Relaxed structures from a DFT study of WOI3 (Pnnm)

They can include metastable forms and reference structures, such as a clean host or a free molecule. Learned potentials proposed many of the starting structures, and made any amorphous part.

A crystal (WOI3), relaxed in rev-vdW-DF2:
{"group": "P4_2/mnm", "cell": {"a": 12.581, "c": 3.8}, "sites": [["I", "4g", 0.1022, 0.1022, 0.5], ["I", "8i", 0.108, 0.6668, 0.5], ["O", "4g", 0.1181, 0.8819, 0], ["W", "4f", 0.1222, 0.8778, 0.5]]}

A crystal (WOI3), relaxed in rev-vdW-DF2:
{"group": "Pnnm", "cell": {"a": 12.605, "b": 12.759, "c": 3.798}, "sites": [["I", "4g", 0.1039, 0.105, 0], ["I", "4g", 0.112, 0.6736, 0], ["I", "4g", 0.1675, 0.3948, 0.5], ["O", "4g", 0.1164, 0.887, 0.5], ["W", "4g", 0.1206, 0.8825, 0]]}
